Relaxed point defects in Ta3Re2W3N3C5 (Pmm2)

Each is one defect in a periodic cell, named by the atoms that it adds and removes. Nearby atoms may have rearranged, and its site needn't be the most stable one. Unless it was free, the lattice is the bulk crystal's, which may come from another functional.

One interstitial H atom (C20HN12Re8Ta12W12), relaxed in r2SCAN with the lattice free:
65
Lattice="0 5.8228 0 0 8.7342 -20.263 -5.6776 11.6457 -20.263" pbc="T T T"
H -5.671 21.831 -39.646
Ta -5.671 21.831 -37.866
Ta -5.671 24.743 -37.933
Re -5.671 20.374 -35.398
Re -5.671 23.289 -35.398
C -4.253 17.466 -33.727
C -4.253 20.374 -33.727
W -5.671 18.92 -32.916
W -5.671 21.831 -32.92
N -4.251 16.008 -31.229
N -4.251 18.92 -31.228
Ta -2.832 14.553 -30.353
Ta -5.671 17.464 -30.353
Ta -2.832 17.464 -30.353
Ta -5.671 20.376 -30.353
C -4.251 14.553 -28.649
C -4.251 17.464 -28.649
Re -5.671 16.008 -27.833
Re -2.832 16.008 -27.834
Re -5.671 18.92 -27.833
Re -2.832 18.92 -27.834
C -4.251 16.008 -26.162
C -4.251 18.92 -26.162
W -5.671 14.552 -25.334
W -2.832 14.553 -25.332
W -5.671 17.464 -25.334
W -2.832 17.464 -25.332
C -1.413 11.64 -23.658
C -4.251 14.552 -23.658
C -1.413 14.553 -23.658
C -4.251 17.465 -23.658
W -5.671 13.097 -22.826
W -2.832 13.097 -22.823
W -5.671 16.008 -22.83
W -2.832 16.008 -22.823
N -1.425 10.186 -21.144
N -4.239 13.097 -21.144
N -1.41 13.097 -21.125
N -4.254 16.008 -21.125
Ta -2.832 11.641 -20.275
Ta -5.671 14.593 -20.311
Ta -2.832 14.553 -20.275
Ta -5.671 17.424 -20.311
N -4.238 11.621 -18.557
N -1.426 11.662 -18.557
N -1.426 14.532 -18.557
N -4.238 14.573 -18.557
Ta -2.83 10.186 -17.681
Ta -2.834 13.097 -17.681
C -4.249 10.186 -15.962
C -1.415 13.097 -15.962
C -1.419 10.186 -15.95
C -4.245 13.097 -15.95
Re -2.832 8.73 -15.136
Re -2.832 11.641 -15.136
C -1.411 8.728 -13.464
C -1.411 11.643 -13.464
W -2.833 7.274 -12.659
W -2.831 10.186 -12.659
N -1.413 7.274 -10.965
N -1.413 10.186 -10.966
C -1.413 5.818 -8.386
C -1.413 8.73 -8.386
C -1.413 4.363 -5.899
C -1.413 7.274 -5.899
